Crystal record: La2Cr2C3 (C2/m)

The starting structure is a guess, made by putting other elements into another crystal's structure, and relaxing or resizing it with learned potentials.

How was it computed?
We optimised the atoms and lattice with plane-wave r2SCAN in VASP, keeping the symmetry. We then ran the hybrid HSE06 (VASP) on the result. For comparison we relaxed it with PBEsol (Quantum ESPRESSO).

Computing times, on virtual CPUs of a shared Intel Xeon server
Method | k-points | One run
r2SCAN (VASP) | 10×10×6 | not given
r2SCAN (GPAW) | 10×10×6 | 62 min on 8 CPUs
PBEsol (Quantum ESPRESSO) | 10×10×6 | not given
SCAN (VASP) | 10×10×6 | not given
HSE06 (VASP) | 8×8×6 | not given
RPA@r2SCAN (VASP) | n/a | not given
PBEsol+DMFT (w2dynamics) | 10×10×6 | not given
One run is the wall time to compute the 7-atom cell from scratch, at fixed geometry with those k-points, plus any analysis of its bands, orbitals and charges, which differs between methods. HSE06 (VASP) takes its exact exchange from every second k-point along each axis. The RPA's time for a cell covers about twenty starts of its program, on the primitive cell and several k-meshes, which count as one run. DMFT's k-points and times are for primitive cells, which can have fewer atoms, and one run covers its bands and all the iterations of its loop.

The properties listed below are for a state with no moment on Cr. The formation energy's elemental references include diamond-cubic C. HSE06 tends to make a metal's bands too wide and its moments too large, so a GGA is often nearer to measurement. The density of states is a broadened average over interpolated bands, and can be 20% or more from the value at the Fermi level itself.

Where are the atoms?
data_La2Cr2C3
_symmetry_space_group_name_H-M 'C2/m'
_symmetry_Int_Tables_number 12
_cell_length_a 10.369
_cell_length_b 3.595
_cell_length_c 5.9
_cell_angle_alpha 90
_cell_angle_beta 104.64
_cell_angle_gamma 90
loop_
_atom_site_label
_atom_site_fract_x
_atom_site_fract_y
_atom_site_fract_z
C1 0 0 0
C2 0.3034 0 0.1967
Cr1 0.8391 0 0.0925
La1 0.5966 0 0.3214

What does the calculation predict?
Property | r2SCAN | HSE06 | PBEsol
Formation energy (eV/atom) | −0.248 | n/a | −0.236
Volume per atom (Å³) | 15.20 | n/a | 14.73
Density of states at E_F (states/eV per atom) | 0.63 | 0.37 | 0.64

It has no band gap in r2SCAN, and the states at the Fermi level are mainly Cr d. It has none in HSE06 either. GAM in the program VASP disagrees on the formation energy, giving 0.334 eV/atom. Dynamical mean-field theory (PBEsol+DMFT in w2dynamics; U = 4.5 eV and J = 0.7 eV on Cr d; no 4f states) describes the paramagnet at 600 K. Such results depend on U and J. The paramagnet is a Fermi liquid. It has a mass enhancement of 1.1 and no large unscreened d moment.

What is known of its stability?
At 0 K, the machine-learned potential SevenNet-l3i5 finds no imaginary vibration in a supercell of 56 atoms. The RPA's numerical error is about 5 meV per atom in a crystal with a clear gap and 15 in one without, or at times three times that, so it doesn't resolve smaller differences. Its formation energies count from magnetic elements whose own energies can be 0.1 to 0.2 eV per atom off. In RPA@r2SCAN (VASP), at the r2SCAN geometry, this crystal's formation energy from the elements is −0.217 eV/atom.